Relaxed structures from a DFT study of an N vacancy near the interface of SiO2 on GaN(1-100)

They can include metastable forms and reference structures, such as a clean host or a free molecule. Learned potentials proposed many of the starting structures, and made any amorphous part.

A reaction's end (Ga80H5N79O70Si35, charge +2), relaxed in r2SCAN:
269
Lattice="12.7344 0 0 0 10.3688 0 -0.7418 0.9081 25.2844" pbc="T T T"
N 10.902 4.702 0.416
Ga 10.913 2.728 0.58
N 4.58 4.831 0.63
Ga 10.943 7.934 0.642
Ga 1.4 8.037 0.601
N 10.863 9.886 0.633
N 1.473 10.026 0.597
Ga 1.413 2.789 0.673
N 7.721 4.611 0.706
N 1.404 4.742 0.667
Ga 7.747 8.011 0.688
Ga 4.601 2.875 0.79
Ga 4.557 8.054 0.797
N 4.631 10.006 0.825
Ga 7.74 2.695 0.926
N 7.707 9.978 0.899
Ga 12.529 0.232 1.477
Ga 9.348 5.36 1.539
Ga 12.489 5.42 1.459
N 12.519 2.182 1.566
Ga 6.175 5.42 1.648
Ga 2.976 5.473 1.587
N 9.353 7.307 1.626
N 12.556 7.369 1.591
Ga 9.357 0.206 1.706
Ga 2.995 0.274 1.68
N 2.99 2.225 1.678
N 9.412 2.151 1.716
N 2.927 7.414 1.677
N 6.167 7.363 1.685
Ga 6.158 0.26 1.825
N 6.122 2.199 1.825
Ga 12.517 2.815 3.396
N 2.978 4.802 3.439
N 9.357 4.769 3.424
N 12.514 4.777 3.351
Ga 12.54 8 3.416
N 12.535 9.963 3.371
Ga 2.976 2.846 3.487
Ga 9.377 2.816 3.501
N 6.158 4.796 3.502
Ga 2.949 8.018 3.495
Ga 6.167 7.993 3.513
Ga 9.36 7.965 3.454
N 9.36 9.921 3.519
N 2.975 9.974 3.499
Ga 6.16 2.847 3.591
N 6.159 9.941 3.608
Ga 1.359 5.42 4.327
Ga 10.957 5.412 4.337
Ga 1.359 0.24 4.351
Ga 4.551 0.241 4.441
Ga 7.781 0.222 4.437
Ga 10.97 0.214 4.362
N 1.364 2.196 4.372
N 7.784 2.181 4.446
N 10.966 2.171 4.4
Ga 4.55 5.437 4.396
Ga 7.777 5.417 4.381
N 1.364 7.369 4.422
N 4.547 7.38 4.43
N 7.772 7.361 4.423
N 10.967 7.36 4.393
N 4.548 2.195 4.451
Ga 1.368 2.827 6.191
Ga 4.569 2.844 6.247
Ga 10.936 2.826 6.205
N 1.371 4.781 6.203
N 7.769 4.782 6.241
N 10.953 4.781 6.212
Ga 1.38 8.006 6.242
Ga 7.769 8.009 6.244
Ga 10.961 7.997 6.22
N 10.955 9.948 6.222
N 1.377 9.958 6.212
Ga 7.774 2.828 6.255
N 4.555 4.797 6.259
Ga 4.56 8.01 6.254
N 4.559 9.958 6.273
N 7.769 9.959 6.277
N 2.963 2.181 7.116
N 12.516 2.167 7.12
Ga 2.939 5.425 7.148
Ga 6.171 5.429 7.14
Ga 9.368 5.418 7.141
Ga -0.201 10.586 7.127
Ga 2.959 10.601 7.127
Ga 6.162 10.607 7.146
Ga 9.371 10.601 7.144
N 6.169 2.197 7.168
N 9.363 2.19 7.186
Ga -0.196 5.413 7.15
N -0.186 7.365 7.225
N 2.961 7.378 7.227
N 6.159 7.377 7.175
N 9.375 7.368 7.164
Ga 3.021 2.768 8.915
Ga 12.443 2.756 8.919
Ga 9.333 2.84 9.007
Ga 6.184 2.856 8.977
N -0.228 4.733 9.004
N 2.955 4.75 9.001
N 6.17 4.809 9.006
N 9.367 4.791 9.007
Ga -0.206 8.035 9.036
Ga 6.169 8.025 8.993
Ga 9.375 8.018 8.976
Ga 3.02 8.076 9.031
N -0.204 9.973 8.995
N 2.981 10.003 8.99
N 6.16 9.972 8.986
N 9.358 9.971 8.996
N 1.363 2.157 9.8
N 4.591 2.198 9.879
Ga 7.781 5.425 9.916
Ga 10.943 5.419 9.947
Ga 4.556 5.46 9.863
N 7.779 7.374 9.879
Ga 1.389 10.551 9.924
Ga 4.583 10.613 9.901
Ga 7.747 10.638 9.87
Ga 10.938 10.603 9.91
N 7.741 2.226 9.965
N 10.913 2.191 9.953
N 4.562 7.407 9.998
N 10.969 7.367 9.967
Ga 1.353 4.714 10.093
H 1.501 6.609 10.13
N 1.431 7.622 10.165
Ga 1.34 2.764 11.611
Ga 7.794 8.078 11.648
Ga 4.559 2.864 11.662
N 4.599 4.835 11.69
N 4.554 10.016 11.735
N 7.728 10.019 11.686
N 10.955 9.968 11.741
Ga 7.709 2.845 11.817
Ga 10.915 2.859 11.768
N 7.808 4.789 11.789
N 10.896 4.812 11.818
Ga 10.953 8.031 11.772
Ga 4.631 8.103 11.832
N 1.399 9.994 11.799
Ga 1.437 8.096 12.126
N 2.933 2.264 12.495
N -0.191 2.173 12.614
Ga 6.227 5.437 12.636
N 6.272 7.381 12.627
Ga 9.328 10.611 12.607
N 9.331 2.174 12.659
N 9.334 7.449 12.67
Ga -0.215 10.566 12.709
Ga 6.154 10.604 12.693
Ga 2.993 10.651 12.74
N 6.07 2.203 12.762
Ga 9.303 5.473 12.828
Ga 3.321 5.582 12.835
Ga 12.254 5.455 12.977
N -0.226 7.342 12.954
N 3.149 7.464 13.159
H 9.369 2.447 13.644
O 2.478 4.513 13.933
Si 2.786 2.939 14.104
O 5.944 4.521 14.178
O 6.109 9.587 14.205
O 9.181 9.81 14.205
H 2.968 10.365 14.228
Si -0.015 2.74 14.264
O -0.223 4.332 14.316
Si 6.398 8.019 14.281
Si 9.235 8.217 14.281
O -0.167 9.638 14.284
Si 5.716 2.946 14.354
O 9.568 5.072 14.584
Si 12.17 8.121 14.582
O 1.467 2.297 14.768
O 4.178 2.629 14.809
O 7.849 7.629 14.906
O 11.597 1.896 15.04
O 5.234 7.141 14.978
Si 3.668 7.567 14.981
O 10.624 7.796 14.967
O 6.532 2.207 15.491
O 3.69 8.996 15.739
O 0.19 7.386 15.783
O 2.902 6.453 15.855
Si 9.396 4.715 16.164
O 7.917 4.136 16.405
Si 11.351 2.253 16.612
O 10.411 3.538 16.599
Si 7.269 2.734 16.835
O 8.256 1.502 17.073
O 0.049 2.639 17.232
O 9.623 5.877 17.252
O 10.747 0.994 17.405
Si 0.117 7.592 17.419
Si 3.902 9.212 17.363
Si 2.813 6.42 17.511
O 0.424 9.171 17.584
O 2.797 10.334 17.724
O 1.266 6.58 17.945
O 3.642 7.729 17.977
O 5.307 9.653 18.037
O 6.391 3.017 18.137
Si 9.32 1.073 18.182
O 3.45 5.095 18.157
O 11.487 7.294 18.196
Si 1.432 9.995 18.536
Si 10.12 6.546 18.641
Si 0.434 2.496 18.804
O 8.94 10.033 18.783
O 0.785 0.96 19.124
O 1.666 3.449 19.065
O 8.935 7.521 19.126
O 9.392 2.244 19.298
Si 3.124 4.008 19.337
O 4.187 2.803 19.358
Si 5.77 2.569 19.558
Si 5.64 9.855 19.647
O 11.925 2.965 19.698
O 1.828 8.979 19.698
Si 8.537 8.9 19.849
O 6.077 1.024 19.86
O 10.438 5.607 19.938
O 6.927 8.96 20.092
Si 10.588 2.397 20.394
O 4.301 9.572 20.534
O 6.388 3.408 20.796
O 3.136 4.657 20.804
O 10.905 0.91 20.908
O 3.32 7.217 20.893
Si 2.918 8.76 20.856
O 8.168 5.333 21.16
O 5.484 5.82 21.226
O 9.437 9.105 21.193
Si 9.767 5.075 21.328
O 10.09 3.49 21.466
Si 3.885 5.873 21.525
Si 6.697 4.793 21.563
O 12.068 8.984 21.761
Si 10.729 9.918 21.768
O 2.07 9.126 22.167
O 10.354 5.754 22.711
Si 0.582 9.276 22.793
O 3.486 5.788 23.104
O 0.322 10.865 23.111
O 6.708 4.687 23.185
O 10.541 10.44 23.28
O 2.639 0.882 23.841
O 8.222 11.032 23.818
O 5.437 11.061 23.883
O 8.279 6.618 23.955
Si 9.886 6.468 24.098
O 5.632 6.829 24.141
O 0.538 8.414 24.157
Si 9.755 1.036 24.268
Si 1.106 1.283 24.252
Si 6.906 5.868 24.259
O 10.098 2.601 24.354
O 0.797 2.846 24.36
Si 4.04 6.62 24.363
O 10.455 7.927 24.364
Si 6.871 1.162 24.534
Si 4.041 1.296 24.492
O 4.089 2.892 24.536
O 3.465 8.096 24.521
H 7.056 8.722 24.467
O 6.965 2.735 24.653
H 0.695 5.991 24.986

A reaction's end (Ga80H5N79O70Si35, charge +2), relaxed in HSE06:
269
Lattice="12.7344 0 0 0 10.3688 0 -0.7418 0.9081 25.2844" pbc="T T T"
N 10.9 4.686 0.437
Ga 10.9 2.708 0.598
N 4.571 4.805 0.632
Ga 1.389 8.022 0.598
N 10.851 9.869 0.642
N 1.455 10.013 0.612
Ga 1.398 2.772 0.7
N 7.721 4.585 0.717
N 1.391 4.723 0.686
Ga 10.93 7.919 0.669
Ga 7.733 7.991 0.709
Ga 4.588 2.849 0.808
Ga 4.547 8.026 0.805
N 4.616 9.981 0.84
Ga 7.726 2.668 0.941
N 7.692 9.958 0.917
Ga 12.513 0.214 1.495
Ga 12.481 5.403 1.48
N 12.503 2.163 1.585
Ga 9.34 5.339 1.554
Ga 2.967 5.453 1.592
N 9.342 7.287 1.643
N 12.551 7.354 1.602
Ga 9.344 0.186 1.718
Ga 2.98 0.251 1.694
N 9.399 2.13 1.731
N 2.977 2.203 1.695
Ga 6.168 5.395 1.652
N 6.153 7.338 1.699
N 2.913 7.393 1.678
Ga 6.141 0.238 1.84
N 6.109 2.177 1.841
Ga 12.498 2.793 3.416
N 9.341 4.747 3.436
N 2.961 4.78 3.446
N 12.495 4.757 3.367
Ga 12.525 7.979 3.429
N 12.515 9.942 3.385
Ga 2.957 2.823 3.504
Ga 9.361 2.793 3.518
N 6.145 4.772 3.507
Ga 9.343 7.943 3.471
Ga 2.93 7.993 3.501
Ga 6.148 7.968 3.527
N 2.953 9.95 3.51
N 9.343 9.901 3.53
Ga 6.141 2.822 3.607
N 6.138 9.918 3.621
Ga 1.342 5.396 4.339
Ga 10.936 5.39 4.35
Ga 1.34 0.216 4.367
Ga 7.761 0.198 4.448
Ga 10.951 0.192 4.377
N 10.949 2.15 4.419
N 1.345 2.173 4.388
Ga 4.537 5.412 4.397
Ga 7.76 5.393 4.393
N 1.347 7.346 4.432
N 7.754 7.337 4.434
N 10.95 7.339 4.407
N 4.526 7.356 4.44
Ga 4.527 0.214 4.453
N 4.528 2.17 4.464
N 7.766 2.158 4.458
Ga 1.344 2.795 6.212
Ga 10.921 2.795 6.23
N 1.345 4.753 6.213
N 10.922 4.753 6.221
Ga 10.939 7.977 6.237
N 1.348 9.935 6.225
N 10.932 9.929 6.235
Ga 4.539 2.807 6.264
Ga 7.753 2.803 6.267
N 4.543 4.763 6.253
N 7.75 4.759 6.254
Ga 1.352 7.981 6.255
Ga 4.528 7.986 6.267
Ga 7.745 7.982 6.255
N 4.527 9.934 6.283
N 7.745 9.933 6.284
N 2.935 2.155 7.148
Ga 2.935 5.397 7.123
Ga 6.148 5.401 7.144
Ga 12.498 5.39 7.143
Ga 6.134 10.58 7.147
N 6.147 2.17 7.171
N 9.34 2.167 7.198
N 12.497 2.152 7.16
Ga 9.346 5.395 7.16
N 2.93 7.345 7.231
N 6.132 7.349 7.178
N 9.351 7.345 7.178
N 12.521 7.338 7.235
Ga 2.928 10.566 7.152
Ga 9.346 10.578 7.152
Ga 12.507 10.563 7.152
Ga 2.946 2.784 8.948
Ga -0.263 2.786 8.964
Ga 6.147 2.821 8.979
Ga 9.322 2.816 9.018
N -0.249 4.747 9.028
N 2.94 4.748 8.989
N 6.144 4.776 9.011
N 9.349 4.768 9.033
Ga 6.127 8 8.992
Ga 9.348 7.998 8.989
N -0.236 9.912 9.005
N 2.932 9.918 9.003
N 6.122 9.946 8.983
N 9.33 9.952 9.002
Ga -0.218 7.966 9.072
Ga 2.934 7.977 9.071
N 1.341 2.108 9.825
Ga 1.354 5.382 9.845
N 4.547 2.168 9.87
Ga 4.534 5.433 9.867
Ga 7.748 5.399 9.908
N 7.741 7.347 9.881
Ga 1.35 10.508 9.919
Ga 4.532 10.573 9.888
Ga 7.71 10.614 9.856
Ga 10.917 10.586 9.909
N 7.715 2.202 9.96
N 10.908 2.184 9.962
Ga 10.92 5.403 9.993
N 10.924 7.348 9.994
N 4.532 7.372 9.996
N 1.372 7.288 10.164
H 1.345 4.5 11.422
Ga 1.331 2.728 11.583
Ga 7.734 8.062 11.642
Ga 4.531 2.821 11.655
N 4.542 4.796 11.688
N 10.911 9.95 11.742
N 4.516 9.972 11.723
N 7.681 9.996 11.667
Ga 7.683 2.801 11.809
Ga 10.897 2.851 11.78
N 7.749 4.752 11.803
Ga 10.907 8.013 11.795
Ga 4.577 8.058 11.821
N 1.343 9.867 11.767
N 10.847 4.801 11.871
Ga 1.341 7.938 12.064
N 2.91 2.204 12.478
N -0.197 2.152 12.604
Ga 6.165 5.395 12.623
N 6.222 7.338 12.622
Ga 9.283 10.591 12.581
N 9.306 2.15 12.653
N 9.267 7.444 12.681
Ga -0.236 10.535 12.675
Ga 2.931 10.568 12.697
Ga 6.11 10.563 12.676
N 6.056 2.164 12.753
Ga 9.228 5.481 12.76
Ga 3.363 5.528 12.952
N -0.357 7.323 13.036
N 3.107 7.416 13.142
Ga 11.822 5.49 13.396
H 9.329 2.386 13.644
O 2.6 4.402 14.03
Si 2.814 2.815 14.112
O 5.82 4.475 14.159
O 6.065 9.544 14.186
O 9.043 9.819 14.181
H 2.877 10.295 14.189
Si 0.033 2.695 14.251
Si 5.694 2.886 14.344
O -0.034 4.285 14.325
Si 6.34 7.979 14.27
Si 9.152 8.237 14.282
O -0.226 9.702 14.295
O 9.984 5.207 14.524
Si 12.092 8.201 14.597
O 1.486 2.177 14.75
O 4.2 2.427 14.798
Si 3.612 7.599 14.938
O 7.79 7.588 14.903
O 5.164 7.115 14.964
O 10.543 7.904 15.001
O 11.617 1.935 15.067
O 6.579 2.26 15.496
O 3.684 9.024 15.696
O 2.785 6.524 15.796
O 0.091 7.456 15.808
O 8.15 4.145 16.092
Si 9.622 4.789 16.124
Si 11.48 2.303 16.643
Si 7.422 2.847 16.736
O 10.636 3.666 16.653
O 8.399 1.62 17.014
O 0.199 2.608 17.248
O 9.648 5.924 17.253
Si 3.899 9.229 17.318
O 10.841 1.072 17.446
Si 2.75 6.467 17.444
Si 0.082 7.663 17.437
O 0.43 9.224 17.621
O 2.806 10.356 17.693
O 1.221 6.628 17.93
O 3.621 7.743 17.913
O 3.392 5.127 18.032
O 5.305 9.653 17.991
O 6.629 3.235 18.073
Si 9.391 1.134 18.167
O 11.46 7.389 18.227
Si 1.478 10.011 18.556
Si 10.114 6.612 18.656
O 8.966 10.078 18.699
Si 0.529 2.492 18.836
O 1.767 3.418 19.135
O 8.907 7.57 19.111
O 0.857 0.962 19.195
O 4.347 2.984 19.226
O 9.445 2.267 19.318
Si 3.192 4.092 19.271
Si 5.915 2.705 19.438
O 6.139 1.132 19.645
Si 5.661 9.963 19.574
O 11.987 2.991 19.666
O 1.918 8.975 19.682
Si 8.55 8.98 19.801
O 10.459 5.681 19.945
O 6.946 9.084 20.053
Si 10.658 2.437 20.39
O 4.334 9.743 20.502
O 6.499 3.444 20.749
O 3.202 4.809 20.701
O 10.978 0.964 20.926
Si 2.997 8.861 20.868
O 3.514 7.362 20.976
O 9.468 9.186 21.126
O 8.232 5.368 21.186
O 5.566 5.833 21.24
Si 9.825 5.12 21.342
O 10.178 3.543 21.451
Si 3.972 5.945 21.519
Si 6.771 4.806 21.57
O 12.085 9.015 21.754
Si 10.757 9.963 21.755
O 2.088 9.208 22.141
O 10.393 5.776 22.737
Si 0.601 9.306 22.785
O 3.524 5.779 23.078
O 0.308 10.881 23.127
O 6.764 4.667 23.186
O 10.517 10.446 23.268
O 8.204 11.011 23.842
O 2.621 0.874 23.87
O 5.419 11.036 23.904
O 8.293 6.604 23.982
Si 9.898 6.462 24.128
O 0.571 8.433 24.139
O 5.643 6.788 24.154
Si 9.737 1.02 24.28
Si 1.091 1.281 24.276
Si 6.925 5.843 24.274
O 10.071 2.584 24.373
O 0.785 2.841 24.384
Si 4.049 6.589 24.366
O 10.463 7.918 24.396
Si 4.027 1.275 24.514
O 3.48 8.063 24.529
H 7.035 8.702 24.48
Si 6.852 1.137 24.554
O 4.077 2.866 24.557
O 6.934 2.708 24.67
H 0.678 5.959 25.002

A reaction's end (Ga80H5N79O70Si35, charge +2), relaxed in HSE06:
269
Lattice="12.7344 0 0 0 10.3688 0 -0.7418 0.9081 25.2844" pbc="T T T"
N 10.894 4.701 0.425
Ga 10.903 2.726 0.593
N 4.571 4.824 0.635
Ga 1.392 8.036 0.604
N 10.853 9.886 0.645
N 1.462 10.026 0.606
Ga 1.404 2.786 0.687
N 7.712 4.608 0.711
N 1.395 4.738 0.678
Ga 10.932 7.933 0.656
Ga 7.734 8.011 0.7
Ga 4.59 2.867 0.801
Ga 4.548 8.046 0.802
N 4.62 10 0.833
Ga 7.728 2.689 0.935
N 7.695 9.978 0.911
Ga 12.519 0.231 1.489
Ga 9.338 5.358 1.543
Ga 12.482 5.418 1.468
N 12.509 2.18 1.576
Ga 2.968 5.47 1.593
N 9.342 7.306 1.632
N 12.55 7.369 1.595
Ga 9.346 0.205 1.716
Ga 2.986 0.271 1.688
N 2.98 2.221 1.689
N 9.4 2.15 1.724
Ga 6.164 5.416 1.653
N 2.917 7.411 1.679
N 6.154 7.358 1.693
Ga 6.145 0.258 1.834
N 6.111 2.197 1.835
Ga 12.51 2.813 3.407
N 2.972 4.8 3.445
N 9.346 4.767 3.426
N 12.507 4.777 3.357
Ga 12.534 7.998 3.421
N 12.529 9.962 3.379
Ga 2.967 2.844 3.498
Ga 9.368 2.813 3.511
N 6.147 4.793 3.505
Ga 2.942 8.015 3.498
Ga 6.155 7.99 3.52
Ga 9.35 7.963 3.46
N 9.352 9.921 3.526
N 2.967 9.972 3.505
Ga 6.147 2.843 3.602
N 6.147 9.939 3.615
Ga 1.353 5.418 4.333
Ga 10.946 5.41 4.335
Ga 1.354 0.239 4.361
Ga 7.77 0.219 4.442
Ga 10.963 0.213 4.368
N 1.356 2.195 4.383
N 7.773 2.179 4.45
N 10.959 2.17 4.408
Ga 4.543 5.433 4.403
Ga 7.765 5.414 4.382
N 1.358 7.369 4.423
N 4.538 7.378 4.437
N 7.762 7.358 4.424
N 10.959 7.359 4.393
Ga 4.54 0.238 4.452
N 4.536 2.194 4.466
Ga 1.363 2.822 6.206
Ga 10.936 2.818 6.217
N 1.368 4.779 6.207
N 7.755 4.779 6.24
N 10.939 4.775 6.205
Ga 1.376 8.008 6.243
Ga 7.759 8.004 6.245
Ga 10.957 7.999 6.221
N 1.374 9.963 6.219
N 10.953 9.951 6.226
Ga 4.552 2.834 6.268
Ga 7.763 2.824 6.258
N 4.55 4.789 6.266
Ga 4.549 8.011 6.263
N 4.548 9.961 6.283
N 7.76 9.954 6.279
N 12.515 2.176 7.147
Ga 2.943 5.426 7.143
Ga 6.163 5.425 7.148
Ga 9.354 5.414 7.131
Ga 12.52 5.418 7.124
Ga -0.203 10.588 7.14
Ga 9.365 10.596 7.141
N 2.949 2.188 7.157
N 6.162 2.194 7.173
N 9.354 2.183 7.18
N -0.192 7.366 7.21
N 2.954 7.374 7.224
N 6.151 7.374 7.178
N 9.368 7.364 7.156
Ga 2.951 10.599 7.152
Ga 6.155 10.604 7.151
Ga -0.243 2.819 8.944
Ga 2.965 2.826 8.959
Ga 6.167 2.846 8.983
Ga 9.333 2.823 8.998
N -0.224 4.777 8.996
N 2.943 4.787 9.033
N 6.163 4.801 9.015
N 9.348 4.774 8.989
Ga -0.178 7.995 9.042
Ga 6.159 8.024 8.995
Ga 9.373 8.013 8.967
N -0.191 9.943 8.994
N 2.965 9.962 9.003
N 6.153 9.971 8.991
N 9.358 9.967 8.991
Ga 2.972 8.015 9.058
N 1.352 2.173 9.842
N 4.565 2.2 9.877
N 10.93 2.183 9.928
Ga 1.346 5.411 9.919
Ga 7.778 5.415 9.918
Ga 10.912 5.404 9.912
Ga 4.562 5.467 9.879
N 7.775 7.365 9.87
N 10.96 7.352 9.944
Ga 1.386 10.566 9.916
Ga 4.565 10.605 9.894
Ga 7.746 10.629 9.866
Ga 10.952 10.591 9.887
N 7.737 2.217 9.96
N 4.565 7.409 10.006
N 1.418 7.348 10.122
Ga 1.316 2.866 11.584
Ga 7.808 8.059 11.639
Ga 10.902 2.828 11.736
Ga 4.558 2.86 11.657
N 4.605 4.829 11.703
Ga 10.974 7.993 11.748
N 10.969 9.943 11.718
N 4.559 10.015 11.738
N 7.737 10.003 11.68
Ga 7.719 2.839 11.807
N 7.843 4.781 11.796
N 10.924 4.773 11.788
Ga 4.645 8.095 11.837
N 1.416 9.936 11.76
Ga 1.445 8.018 12.002
N 2.901 2.293 12.478
Ga -0.108 5.33 12.479
N 9.335 2.146 12.643
N -0.188 2.152 12.617
Ga 6.261 5.424 12.634
N 6.291 7.37 12.628
N 9.355 7.43 12.645
Ga 9.343 10.582 12.59
Ga -0.192 10.492 12.674
Ga 2.979 10.642 12.705
Ga 6.164 10.595 12.68
N 6.077 2.197 12.754
Ga 9.388 5.458 12.82
Ga 3.389 5.568 12.913
N -0.176 7.256 12.867
N 3.191 7.448 13.164
H 9.373 2.422 13.624
O 2.505 4.494 13.996
Si 2.803 2.911 14.099
Si 0.003 2.638 14.249
O -0.183 4.33 14.233
O 5.881 4.512 14.165
O -0.143 9.535 14.236
O 6.145 9.582 14.194
O 9.239 9.78 14.19
H 2.936 10.409 14.211
Si 5.716 2.93 14.341
Si 6.433 8.018 14.273
Si 9.272 8.19 14.252
Si 12.206 8.004 14.494
O 9.505 5.049 14.589
O 1.476 2.3 14.798
O 4.187 2.566 14.794
O 7.884 7.627 14.89
O 10.66 7.728 14.91
H 0.236 4.818 14.959
O 5.271 7.155 14.99
Si 3.707 7.579 14.963
O 11.583 1.91 15.054
O 6.548 2.229 15.487
O 0.193 7.255 15.725
O 3.714 9.002 15.726
O 2.943 6.458 15.837
Si 9.348 4.739 16.165
O 7.877 4.172 16.456
Si 11.32 2.288 16.622
O 10.384 3.566 16.573
Si 7.246 2.754 16.849
O 8.257 1.544 17.091
O 0.013 2.718 17.221
O 9.608 5.891 17.253
Si 3.92 9.206 17.349
O 10.74 1.024 17.41
Si 0.138 7.533 17.36
Si 2.848 6.407 17.489
O 0.476 9.103 17.502
O 2.808 10.322 17.701
O 1.288 6.527 17.892
O 3.649 7.724 17.963
O 5.313 9.648 18.037
O 6.35 3.004 18.139
O 3.468 5.08 18.143
Si 9.316 1.107 18.196
O 11.518 7.253 18.156
Si 1.434 9.961 18.48
Si 10.129 6.561 18.631
Si 0.437 2.487 18.779
O 8.928 10.073 18.794
O 0.741 0.928 19.005
O 1.697 3.4 19.027
O 8.973 7.568 19.108
O 9.421 2.275 19.305
Si 3.124 4.014 19.339
O 4.193 2.825 19.424
Si 5.773 2.568 19.58
Si 5.638 9.855 19.646
O 11.962 2.953 19.715
O 1.825 8.983 19.674
Si 8.541 8.926 19.848
O 6.071 1.021 19.865
O 10.432 5.636 19.938
O 6.93 8.964 20.083
Si 10.61 2.416 20.408
O 4.292 9.583 20.52
O 6.427 3.396 20.802
O 3.073 4.704 20.783
Si 2.909 8.775 20.845
O 10.902 0.931 20.928
O 3.337 7.243 20.913
O 8.166 5.341 21.157
O 5.461 5.777 21.223
O 9.431 9.133 21.192
Si 9.766 5.099 21.329
O 10.117 3.521 21.462
Si 3.867 5.878 21.528
Si 6.702 4.788 21.568
O 12.056 9.003 21.768
Si 10.721 9.938 21.78
O 2.05 9.151 22.141
O 10.34 5.772 22.716
Si 0.573 9.292 22.794
O 3.476 5.784 23.105
O 0.312 10.876 23.12
O 6.725 4.69 23.186
O 10.524 10.448 23.29
O 8.209 11.031 23.838
O 2.627 0.878 23.854
O 5.425 11.057 23.896
O 8.272 6.622 23.974
Si 9.877 6.471 24.113
O 5.622 6.812 24.141
O 0.544 8.43 24.153
Si 9.739 1.036 24.286
Si 1.097 1.283 24.266
Si 6.903 5.866 24.269
O 10.079 2.598 24.37
O 0.791 2.844 24.374
Si 4.032 6.608 24.369
O 10.449 7.924 24.381
Si 6.856 1.158 24.548
Si 4.029 1.289 24.505
O 4.073 2.881 24.549
O 3.464 8.082 24.529
H 7.028 8.723 24.472
O 6.941 2.73 24.663
H 0.686 5.98 24.997
